Relaxed point defects in CaTa4O11 (P6322)

Each is one defect in a periodic cell, named by the atoms that it adds and removes. Nearby atoms may have rearranged, and its site needn't be the most stable one. Unless it was free, the lattice is the bulk crystal's, which may come from another functional.

One interstitial S atom (Ca6O66STa24, charge -2), loosely relaxed in r2SCAN:
97
Lattice="9.3324 5.388 0 0 10.7761 0 0 0 12.2868" pbc="T T T"
Ta 1.073 1.916 0.027
O 4.771 5.385 0.002
Ta 7.019 5.387 0.017
O 8.474 6.791 0.058
O 0.01 3.653 0.342
O 3.088 9.01 0.314
Ta 4.083 10.807 0.272
O 6.209 14.354 0.5
O 2.763 11 1.687
O 1.448 2.222 1.913
O 4.068 3.062 1.904
O 0.643 5.701 1.896
O 6.831 5.676 1.949
O 4.639 7.427 1.913
O 7.235 8.439 1.91
O 1.036 8.474 1.87
O 7.817 12.849 1.895
S 5.241 10.992 2.476
Ta 3.148 12.461 3
Ca 0.013 3.627 3.082
Ta 0.06 7.216 3.05
Ta 6.236 7.187 3.072
Ca 3.15 9.043 3.087
Ca 6.204 14.291 3.052
O 2.135 3.002 4.244
O 5.651 5.663 4.238
O 7.833 7.433 4.227
O 1.623 7.483 4.23
O 8.797 11.101 4.214
O 8.349 13.851 4.218
O 5.217 8.362 4.284
O 2.544 11.079 4.286
O 4.641 12.978 4.324
O 0.017 3.608 5.704
O 3.135 9.002 5.761
O 6.248 14.381 5.766
Ta 2.024 3.457 6.109
O 1.583 5.402 6.126
Ta 5.364 5.402 6.149
O 7.823 5.412 6.132
Ta 8.232 7.35 6.146
O 7.025 9.445 6.135
O 4.722 10.794 6.141
Ta 8.483 10.803 6.127
O 7.015 12.11 6.115
Ta 5.111 12.729 6.143
Ta 8.242 14.257 6.132
O 0.784 1.353 6.17
O 3.889 4.093 6.199
O 3.898 6.721 6.163
Ta 2.028 7.34 6.178
Ta 5.129 8.864 6.168
O 0.783 9.482 6.163
Ta 2.251 10.798 6.184
O 3.13 1.81 6.604
O 0.024 7.207 6.557
O 6.244 7.193 6.586
O 2.138 7.752 8.047
O 8.765 10.508 8.045
O 7.852 14.145 8.049
O 1.604 3.36 8.056
O 5.677 5.11 8.066
O 8.348 7.736 8.06
O 4.75 8.776 8.077
O 2.556 10.512 8.1
O 5.246 13.101 8.083
Ta 0.036 3.616 9.211
Ca 0.044 7.201 9.194
Ca 6.246 7.186 9.22
Ta 6.249 14.368 9.21
Ta 3.185 9.047 9.305
Ca 3.145 12.552 9.281
O 4.623 3.397 10.338
O 4.13 7.652 10.322
O 1.529 8.705 10.338
O 7.748 8.769 10.344
O 7.268 13.12 10.346
O 1.016 2.384 10.391
O 0.623 5.135 10.35
O 6.848 5.085 10.366
O 3.779 10.46 10.438
O 6.233 7.185 11.795
O 0.041 7.18 11.854
O 3.081 12.516 11.91
O 1.207 10.789 12.009
O 5.427 12.242 12.121
O 2.412 4.082 12.228
Ta 1.069 8.911 12.239
O 5.431 9.332 12.234
Ta 4.259 3.399 12.267
Ta 0.983 5.403 12.267
O 2.439 6.68 12.281
Ta 4.27 7.376 12.27
Ta 7.354 8.836 12.268
O 7.642 10.796 12.283
Ta 7.365 12.731 12.278
O 8.462 14.76 12.278

One interstitial S atom (Ca6O66STa24, charge +2), loosely relaxed in r2SCAN:
97
Lattice="9.3324 5.388 0 0 10.7761 0 0 0 12.2868" pbc="T T T"
Ta 4.297 3.363 -0.001
Ta 7.313 8.933 0.018
O 5.441 12.178 0.007
O 0.003 3.569 0.362
O 8.648 6.579 0.425
O 3.107 8.93 0.381
O 6.252 14.373 0.513
O 1.526 2.001 1.885
O 4.097 3.039 1.912
O 0.595 5.633 1.9
O 4.648 7.373 1.899
O 1.026 8.407 1.867
O 7.168 8.503 1.921
O 3.677 11.055 1.885
O 7.765 12.804 1.908
O 7.141 5.659 2.047
S 8.758 6.083 2.04
Ta 0.025 7.147 3.065
Ca 3.057 8.983 3.056
Ca 9.318 8.951 3.092
Ta 3.097 12.548 3.078
Ca 6.233 14.277 3.124
Ta 6.13 7.331 3.164
O 2.094 3.026 4.236
O 5.611 5.725 4.163
O 1.608 7.41 4.212
O 5.165 8.55 4.218
O 2.498 11.049 4.217
O 8.744 11.052 4.223
O 4.709 12.757 4.198
O 8.355 13.818 4.196
O 7.741 7.522 4.294
O 6.223 14.368 5.642
O 3.1 8.966 5.739
O 9.318 8.985 5.76
O 0.746 1.302 6.147
O 3.924 3.994 6.127
O 1.643 5.369 6.148
Ta 5.371 5.389 6.113
O 7.747 5.378 6.111
O 3.896 6.702 6.124
Ta 2.009 7.293 6.138
O 0.751 9.446 6.129
Ta 2.226 10.762 6.147
Ta 8.403 10.783 6.134
O 6.972 12.142 6.122
Ta 5.069 12.738 6.109
Ta 8.225 14.21 6.11
Ta 1.99 3.458 6.153
Ta 8.223 7.302 6.163
Ta 5.08 8.875 6.203
O 6.932 9.502 6.162
O 4.636 10.795 6.157
O 0.008 7.156 6.537
O 3.088 1.79 6.592
O 6.211 7.196 6.57
O 5.636 5.066 8.033
O 7.83 14.102 8.03
O 1.577 3.344 8.085
O 2.11 7.7 8.056
O 8.284 7.734 8.064
O 4.713 8.761 8.085
O 2.499 10.45 8.068
O 8.716 10.489 8.063
O 5.225 13.063 8.06
Ca 6.216 7.203 9.141
Ta 6.219 14.312 9.133
Ca 0.017 7.172 9.201
Ta 3.092 8.964 9.223
Ta 9.297 8.996 9.192
Ca 3.103 12.533 9.166
O 0.899 2.225 10.349
O 6.901 5.132 10.294
O 4.687 3.391 10.369
O 0.59 5.063 10.381
O 4.162 7.692 10.368
O 1.528 8.698 10.396
O 7.735 8.696 10.412
O 3.704 10.455 10.357
O 7.246 13.139 10.375
O 3.17 12.555 11.751
O 0.069 7.177 11.899
O 6.298 7.173 11.946
Ta 6.964 5.311 12.131
Ta 1.263 2.042 12.208
O 1.59 10.823 12.229
O 8.515 14.823 12.209
O 2.352 3.922 12.259
O 4.811 5.337 12.27
Ta 0.928 5.372 12.285
O 2.482 6.516 12.278
Ta 4.239 7.286 12.258
Ta 1.081 8.935 12.283
O 5.451 9.481 12.258
Ta 3.986 10.752 12.272
O 7.739 10.814 12.274
Ta 7.39 12.728 12.28

One interstitial S atom (Ca6O66STa24, charge +4), loosely relaxed in r2SCAN:
97
Lattice="9.3324 5.388 0 0 10.7761 0 0 0 12.2868" pbc="T T T"
Ta 4.228 3.496 0.045
Ta 0.946 5.382 0.024
Ta 4.267 7.419 0.041
Ta 7.347 8.887 0.011
Ta 3.959 10.819 -0.001
O 5.431 12.12 0.033
O 4.829 5.439 0.083
O 2.291 6.901 0.068
O 5.396 9.399 0.053
O 7.725 10.764 0.087
O 0.138 3.503 0.483
O 3.058 9.023 0.55
O 6.226 3.612 0.572
O 0.629 5.752 1.934
O 7.278 8.303 1.878
O 3.593 11.13 1.911
O 7.847 12.859 1.894
O 0.715 1.198 1.985
O 4.011 3.078 1.968
O 7.835 5.381 2.014
O 4.698 7.39 1.96
O 0.69 9.446 1.994
S 9.305 16.115 2.602
Ca 9.291 8.949 3.076
Ca 3.142 9.045 3.092
Ca 6.277 14.321 3.093
Ta 6.179 7.354 3.229
Ta 9.22 12.423 3.215
Ta 3.303 12.545 3.214
O 2.047 2.96 4.101
O 5.728 5.693 4.103
O 1.555 7.497 4.108
O 5.264 8.619 4.226
O 8.584 10.999 4.207
O 4.86 12.688 4.2
O 7.846 7.479 4.25
O 2.565 11.027 4.254
O 8.279 13.804 4.253
O 6.212 3.588 5.688
O 3.145 8.969 5.718
O 9.326 8.985 5.711
O 3.878 4.014 6.036
O 3.851 6.648 6.041
O 0.77 1.339 6.148
Ta 1.981 3.433 6.102
O 1.528 5.384 6.05
Ta 5.34 5.379 6.115
O 7.789 5.39 6.146
Ta 2.012 7.322 6.102
O 0.763 9.443 6.127
Ta 8.217 7.317 6.176
Ta 5.13 8.911 6.226
O 7.01 9.456 6.215
Ta 2.205 10.76 6.154
O 4.732 10.797 6.2
Ta 8.481 10.767 6.222
O 7.013 12.123 6.21
Ta 5.136 12.722 6.203
Ta 8.21 14.237 6.167
O 0.021 7.186 6.544
O 6.199 7.184 6.524
O 3.116 12.564 6.513
O 1.591 3.39 8.007
O 5.588 5.047 8.006
O 2.162 7.72 8.005
O 8.31 7.748 8.074
O 4.755 8.748 8.104
O 2.555 10.48 8.057
O 8.736 10.515 8.106
O 5.174 13.068 8.093
O 7.79 14.11 8.071
Ca 3.099 1.794 9.161
Ta 0.008 3.616 9.207
Ca 6.231 7.2 9.217
Ta 3.134 8.983 9.196
Ca 9.31 12.566 9.205
Ta 6.184 14.319 9.196
O 1.024 2.263 10.283
O 6.799 5.092 10.307
O 1.484 8.725 10.305
O 4.627 3.347 10.43
O 0.615 5.054 10.412
O 4.093 7.742 10.412
O 7.781 8.758 10.406
O 3.685 10.499 10.39
O 7.17 13.069 10.364
O 6.247 7.207 11.89
O 9.326 12.519 11.864
O 8.51 6.602 12.009
O 1.539 10.709 12.014
Ta 0.977 1.755 12.094
O 3.003 1.874 12.062
Ta 7.025 5.331 12.137
Ta 1.12 8.779 12.141
O 8.509 14.715 12.07
O 2.528 4.351 12.276
Ta 7.338 12.733 12.28

One interstitial S atom (Ca6O66STa24, charge +6), loosely relaxed in r2SCAN:
97
Lattice="9.3324 5.388 0 0 10.7761 0 0 0 12.2868" pbc="T T T"
Ta 7.097 5.427 0.017
O 2.342 6.841 0.026
Ta 4.299 7.391 0.031
Ta 1.153 8.761 0.022
O 1.685 10.736 0.011
O 7.622 10.899 0.027
O 8.504 14.664 0.062
O 2.464 4.177 0.19
O 0.01 3.581 0.399
O 5.333 12.168 0.364
O 6.223 3.605 0.452
O 3.112 9.025 0.6
O 0.383 5.756 1.844
O 1.586 1.952 1.948
O 4.27 2.806 1.93
O 6.898 5.791 1.897
O 4.674 7.439 1.919
O 0.9 8.389 1.941
O 7.211 8.555 1.866
O 4.206 11.086 2.049
S 5.156 12.292 2.148
O 6.626 12.402 2.271
Ca 9.224 9.066 2.99
Ta 6.278 7.319 3.077
Ca 3.18 8.886 3.113
Ca 6.547 3.947 3.182
Ta 0.265 7.099 3.253
Ta 2.732 1.814 3.431
O 4.806 12.463 3.761
O 2.226 10.919 4.057
O 8.418 13.744 4.139
O 1.936 3.328 4.161
O 5.626 5.79 4.187
O 1.832 7.25 4.203
O 7.867 7.471 4.244
O 5.275 8.537 4.219
O 8.833 11.002 4.298
O 6.199 14.325 5.518
O 3.13 8.992 5.665
O 3.079 1.815 5.818
O 0.023 3.553 5.871
O 3.964 4.023 6.137
O 7.706 5.292 6.095
Ta 5.391 5.435 6.061
O 0.808 9.289 6.121
O 7.023 12.194 6.123
Ta 8.187 14.118 6.112
O 0.7 1.117 6.204
Ta 2.031 3.608 6.202
O 1.689 5.444 6.226
O 3.936 6.77 6.174
Ta 8.266 7.243 6.159
Ta 2.035 7.385 6.23
Ta 5.131 8.871 6.152
O 6.944 9.545 6.2
Ta 2.216 10.722 6.165
Ta 8.432 10.734 6.188
O 4.658 10.825 6.152
Ta 5.107 12.745 6.176
O 0.023 7.135 6.582
O 6.275 7.202 6.568
O 1.692 3.239 8.035
O 5.604 5.104 8.032
O 2.55 10.551 8.026
O 5.102 13.078 7.995
O 7.759 14.079 8.049
O 2.14 7.709 8.115
O 8.36 7.689 8.085
O 4.709 8.767 8.058
O 8.824 10.462 8.096
Ta 6.203 3.705 9.121
Ta 0.009 3.556 9.212
Ca 0.058 7.126 9.213
Ca 6.249 7.238 9.209
Ta 3.146 8.969 9.208
Ca 3.073 1.805 9.297
O 4.59 3.377 10.34
O 3.794 10.552 10.311
O 1.043 2.331 10.406
O 6.838 5.015 10.363
O 0.675 5.056 10.414
O 4.121 7.792 10.394
O 1.564 8.802 10.406
O 7.78 8.799 10.384
O 7.05 12.961 10.36
O 0.008 7.159 11.791
O 3.104 1.833 11.904
O 6.303 7.237 11.859
Ta 7.399 12.837 12.126
Ta 4.252 3.539 12.175
O 8.688 6.504 12.23
O 5.352 9.451 12.222
Ta 3.812 10.735 12.152
Ta 1.07 1.897 12.277
Ta 0.964 5.384 12.28
O 4.731 5.444 12.255
Ta 7.278 9.026 12.257

One interstitial S atom (Ca6O66STa24, charge -1, atomic moments summing to 0.7 μB), relaxed in r2SCAN:
97
Lattice="9.3324 5.388 0 0 10.7761 0 0 0 12.2868" pbc="T T T"
Ta 1.085 1.934 0.021
Ta 7.043 5.386 0.01
O 2.422 6.688 0
O 8.501 6.778 0.035
O 7.671 10.793 0.002
Ta 4.08 10.799 0.094
O 3.108 9.004 0.336
O 0.012 3.643 0.369
O 6.219 14.353 0.468
O 2.997 11.024 1.754
O 1.476 2.171 1.916
O 4.104 3.041 1.893
O 0.624 5.696 1.902
O 6.83 5.676 1.941
O 4.643 7.43 1.905
O 1.026 8.457 1.891
O 7.224 8.451 1.906
O 7.768 12.82 1.908
S 5.145 10.875 2.463
Ca 0.008 3.617 3.077
Ta 0.025 7.199 3.058
Ta 6.234 7.186 3.072
Ca 3.116 8.976 3.108
Ta 3.145 12.556 3.055
Ca 6.218 14.351 3.061
O 2.123 3.04 4.238
O 5.65 5.663 4.237
O 7.831 7.438 4.221
O 1.604 7.453 4.233
O 8.771 11.09 4.215
O 8.339 13.851 4.219
O 5.211 8.349 4.285
O 2.546 11.1 4.275
O 4.652 13.011 4.326
O 0.016 3.609 5.711
O 3.127 9 5.74
O 6.246 3.614 5.779
Ta 2.018 3.471 6.138
O 1.574 5.407 6.137
O 7.828 5.415 6.13
Ta 8.23 7.348 6.143
O 7.016 9.449 6.134
O 4.714 10.796 6.127
Ta 8.478 10.799 6.138
O 7.009 12.111 6.121
Ta 8.241 14.261 6.134
O 0.785 1.356 6.165
O 3.879 4.104 6.204
Ta 5.356 5.408 6.153
O 3.886 6.728 6.168
Ta 2.015 7.342 6.162
Ta 5.125 8.864 6.16
O 0.787 9.475 6.153
Ta 2.249 10.803 6.166
Ta 5.117 12.731 6.157
O 3.13 1.815 6.602
O 0.016 7.207 6.56
O 6.24 7.195 6.585
O 1.609 3.37 8.062
O 5.673 5.114 8.067
O 8.348 7.739 8.057
O 2.122 7.751 8.057
O 4.734 8.769 8.071
O 2.556 10.506 8.087
O 8.759 10.506 8.053
O 5.246 13.106 8.082
O 7.854 14.151 8.053
Ta 0.025 3.613 9.217
Ca 0.031 7.2 9.202
Ca 6.243 7.191 9.216
Ca 3.128 12.571 9.242
Ta 6.257 14.378 9.205
Ta 3.147 9.011 9.258
O 4.628 3.389 10.339
O 4.117 7.669 10.326
O 7.751 8.76 10.345
O 7.273 13.123 10.346
O 1.012 2.362 10.381
O 0.614 5.124 10.363
O 6.845 5.09 10.367
O 1.519 8.732 10.356
O 3.742 10.469 10.418
O 6.235 7.181 11.816
O 0.039 7.18 11.865
O 3.089 12.539 11.881
O 5.446 12.205 12.116
O 5.453 9.361 12.161
O 1.316 10.79 12.171
Ta 4.256 3.422 12.251
O 2.403 4.08 12.251
Ta 0.965 5.403 12.276
O 4.752 5.384 12.285
Ta 4.266 7.364 12.267
Ta 7.358 8.836 12.266
Ta 1.092 8.891 12.264
Ta 7.375 12.729 12.27
O 8.497 14.78 12.279

One interstitial S atom (Ca6O66STa24, charge +1, atomic moments summing to 0.7 μB), loosely relaxed in r2SCAN:
97
Lattice="9.3324 5.388 0 0 10.7761 0 0 0 12.2868" pbc="T T T"
Ta 4.271 3.402 0.002
Ta 0.955 5.364 0
O 4.785 5.371 0.009
Ta 1.091 8.845 -0.001
O 1.539 10.769 0.006
O 5.433 12.149 0
O 0.009 3.581 0.399
O 3.105 8.96 0.414
O 6.263 14.377 0.456
O 1.588 2.073 1.859
O 4.149 3.049 1.921
O 0.602 5.629 1.904
O 4.646 7.375 1.911
O 1.029 8.366 1.884
O 7.208 8.417 1.9
O 3.696 11.057 1.909
O 7.752 12.782 1.908
O 7.159 5.65 2.041
S 8.761 5.704 2.501
Ca 9.329 8.908 3.045
Ta 0.013 7.125 3.063
Ca 3.057 8.99 3.057
Ta 3.112 12.567 3.059
Ca 6.233 14.276 3.094
Ta 6.138 7.342 3.159
O 2.092 3.033 4.228
O 5.643 5.728 4.167
O 1.597 7.413 4.213
O 5.174 8.571 4.213
O 8.749 11.023 4.228
O 2.49 11.063 4.204
O 4.719 12.775 4.204
O 8.33 13.774 4.214
O 7.715 7.587 4.328
O 6.22 3.593 5.662
O 3.105 8.984 5.722
O 0.003 3.592 5.784
O 0.731 1.268 6.127
Ta 2.013 3.493 6.135
O 3.917 4.047 6.113
O 1.637 5.399 6.131
Ta 5.378 5.401 6.118
O 7.752 5.379 6.104
O 3.911 6.746 6.119
Ta 1.998 7.329 6.132
O 0.765 9.418 6.121
Ta 2.227 10.775 6.137
Ta 8.423 10.772 6.14
O 6.978 12.131 6.13
Ta 5.083 12.723 6.111
Ta 8.217 14.206 6.115
Ta 8.229 7.31 6.18
Ta 5.084 8.865 6.204
O 6.942 9.496 6.195
O 4.649 10.791 6.154
O 0.002 7.158 6.543
O 3.092 1.804 6.55
O 6.221 7.198 6.599
O 5.632 5.067 8.032
O 7.821 14.101 8.033
O 1.605 3.356 8.051
O 2.105 7.715 8.052
O 8.324 7.716 8.079
O 4.707 8.775 8.085
O 2.501 10.474 8.058
O 8.757 10.492 8.061
O 5.207 13.077 8.051
Ta 0.012 3.61 9.201
Ca 0.006 7.171 9.208
Ca 6.22 7.209 9.164
Ta 3.079 8.98 9.224
Ca 3.105 12.564 9.21
Ta 6.212 14.313 9.153
O 1.02 2.324 10.346
O 6.881 5.105 10.285
O 4.665 3.369 10.367
O 0.597 5.083 10.382
O 4.12 7.701 10.352
O 1.51 8.71 10.377
O 7.74 8.741 10.358
O 3.681 10.469 10.372
O 7.231 13.11 10.363
O 3.118 12.558 11.833
O 0.025 7.149 11.883
O 6.236 7.186 11.862
Ta 7.049 5.36 12.122
Ta 1.115 1.923 12.238
O 8.552 6.694 12.227
O 8.554 14.822 12.224
O 2.4 4.04 12.272
O 2.418 6.649 12.271
Ta 4.248 7.33 12.259
Ta 7.351 8.847 12.263
O 5.437 9.423 12.273
Ta 3.987 10.764 12.285
O 7.692 10.767 12.278
Ta 7.359 12.689 12.278

One interstitial S atom (Ca6O66STa24, charge +3, atomic moments summing to 0.7 μB), loosely relaxed in r2SCAN:
97
Lattice="9.3324 5.388 0 0 10.7761 0 0 0 12.2868" pbc="T T T"
Ta 7.299 8.963 0.016
O 5.439 9.469 0.003
O 7.738 10.828 -0.001
O 5.433 12.186 0.011
O 9.325 8.946 0.345
O 3.107 8.915 0.388
O 6.243 3.605 0.525
O 8.705 6.5 0.525
O 1.463 2.007 1.92
O 4.075 3.033 1.906
O 0.59 5.654 1.894
O 4.678 7.358 1.894
O 7.231 8.427 1.91
O 1.001 8.459 1.874
O 3.648 11.064 1.884
O 7.759 12.819 1.907
S 8.746 6.002 2.018
O 7.248 5.576 2.09
Ta 3.067 1.779 3.083
Ca 0.014 3.652 3.138
Ta 0.021 7.171 3.066
Ca 3.046 8.996 3.059
Ca 6.201 14.248 3.141
Ta 6.113 7.363 3.196
O 5.625 5.736 4.145
O 2.094 3.042 4.247
O 1.607 7.414 4.207
O 7.805 7.475 4.235
O 5.178 8.599 4.202
O 2.477 11.055 4.218
O 8.741 11.081 4.226
O 4.683 12.752 4.198
O 8.356 13.844 4.19
O 6.217 3.592 5.633
O 3.107 8.97 5.728
O 9.317 8.995 5.743
O 3.918 3.997 6.129
Ta 5.368 5.389 6.108
O 7.753 5.382 6.11
O 3.898 6.707 6.108
Ta 2.006 7.297 6.135
Ta 8.227 7.31 6.144
O 0.758 9.443 6.135
O 6.939 9.49 6.142
Ta 2.226 10.764 6.149
Ta 8.401 10.791 6.135
O 6.964 12.139 6.115
Ta 5.063 12.738 6.1
Ta 8.227 14.222 6.105
O 0.746 1.309 6.159
Ta 1.986 3.461 6.165
O 1.633 5.373 6.163
Ta 5.079 8.882 6.216
O 4.633 10.797 6.162
O 0.005 7.163 6.543
O 6.213 7.198 6.536
O 3.085 1.793 6.598
O 5.635 5.063 8.02
O 8.281 7.74 8.05
O 7.822 14.095 8.022
O 1.563 3.339 8.102
O 2.128 7.699 8.053
O 4.727 8.762 8.088
O 2.51 10.443 8.07
O 8.702 10.488 8.066
O 5.216 13.05 8.056
Ca 6.222 7.203 9.119
Ta 6.208 14.291 9.107
Ca 0.018 7.173 9.191
Ta 3.099 8.965 9.22
Ta 9.28 8.998 9.187
Ca 3.098 12.527 9.166
O 6.914 5.142 10.257
O 0.855 2.205 10.378
O 4.692 3.389 10.367
O 0.579 5.059 10.386
O 4.194 7.699 10.377
O 1.538 8.689 10.389
O 7.707 8.705 10.419
O 3.705 10.448 10.368
O 7.242 13.157 10.381
O 3.169 12.558 11.733
O 0.069 7.181 11.902
O 6.342 7.152 11.985
Ta 6.931 5.287 12.072
Ta 1.286 2.062 12.217
O 4.818 5.331 12.23
O 1.61 10.819 12.249
O 8.515 14.833 12.206
Ta 4.298 3.351 12.284
O 2.348 3.915 12.261
Ta 0.923 5.375 12.284
O 2.484 6.516 12.274
Ta 4.245 7.281 12.253
Ta 1.095 8.925 12.27
Ta 3.97 10.752 12.282
Ta 7.39 12.739 12.285

One interstitial S atom (Ca6O66STa24, charge +5, atomic moments summing to 0.8 μB), loosely relaxed in r2SCAN:
97
Lattice="9.3324 5.388 0 0 10.7761 0 0 0 12.2868" pbc="T T T"
Ta 4.241 3.483 0.045
Ta 0.962 5.375 0.02
O 2.292 6.902 0.011
Ta 4.271 7.416 0.03
Ta 7.331 8.892 0.022
Ta 3.935 10.825 0.008
O 5.41 12.146 0.039
Ta 7.345 12.737 0.008
O 4.843 5.436 0.05
O 5.385 9.4 0.054
O 7.72 10.764 0.101
O 0.167 3.481 0.487
O 3.042 9.009 0.548
O 6.237 3.632 0.574
O 0.637 5.757 1.927
O 7.284 8.28 1.874
O 3.567 11.129 1.915
O 7.855 12.873 1.901
O 4.029 3.074 1.976
O 4.697 7.392 1.952
O 0.691 1.181 2.128
O 0.71 9.46 2.145
O 7.868 5.32 2.16
S 9.313 16.098 2.544
Ca 3.155 9.03 3.103
Ca 9.298 8.972 3.079
Ca 6.256 14.31 3.111
Ta 6.161 7.378 3.24
Ta 9.218 12.411 3.22
Ta 3.319 12.544 3.222
O 2.053 2.95 4.098
O 5.725 5.71 4.095
O 1.552 7.492 4.111
O 7.848 7.469 4.241
O 5.264 8.662 4.218
O 8.565 10.993 4.197
O 4.88 12.663 4.194
O 8.299 13.82 4.249
O 2.55 11.024 4.254
O 6.213 3.594 5.671
O 3.155 8.966 5.726
O 9.32 8.984 5.7
O 3.887 3.988 6.031
O 1.506 5.376 6.049
O 3.827 6.609 6.027
Ta 1.974 3.422 6.095
Ta 5.339 5.382 6.108
O 7.78 5.391 6.148
Ta 2.018 7.317 6.097
O 0.758 9.448 6.128
Ta 2.195 10.76 6.145
O 0.764 1.345 6.151
Ta 8.206 7.319 6.165
Ta 5.145 8.947 6.221
O 7.02 9.466 6.21
O 4.744 10.815 6.201
Ta 8.492 10.778 6.212
O 7.024 12.143 6.203
Ta 5.133 12.742 6.196
Ta 8.209 14.234 6.161
O 6.181 7.195 6.503
O 3.115 12.561 6.514
O 0.028 7.188 6.554
O 1.581 3.39 8.006
O 5.585 5.046 8.004
O 2.176 7.718 8.007
O 2.568 10.484 8.047
O 8.287 7.76 8.063
O 4.776 8.773 8.104
O 8.712 10.518 8.108
O 5.186 13.05 8.094
O 7.785 14.101 8.066
Ca 3.106 1.793 9.136
Ca 6.223 7.208 9.204
Ta 3.158 8.989 9.163
Ta 9.32 9.018 9.177
Ca 9.302 12.563 9.191
Ta 6.179 14.304 9.174
O 0.997 2.188 10.222
O 6.846 5.108 10.265
O 1.45 8.757 10.26
O 4.639 3.352 10.428
O 0.619 5.026 10.414
O 4.088 7.76 10.405
O 7.8 8.738 10.427
O 3.651 10.503 10.405
O 7.176 13.096 10.383
O 6.244 7.206 11.861
O 9.329 12.511 11.852
Ta 0.969 1.785 12.014
O 2.982 1.89 12.058
Ta 7.009 5.325 12.07
O 8.506 6.587 12.128
Ta 1.141 8.764 12.065
O 1.536 10.719 12.116
O 8.533 14.722 12.143
O 2.544 4.353 12.276
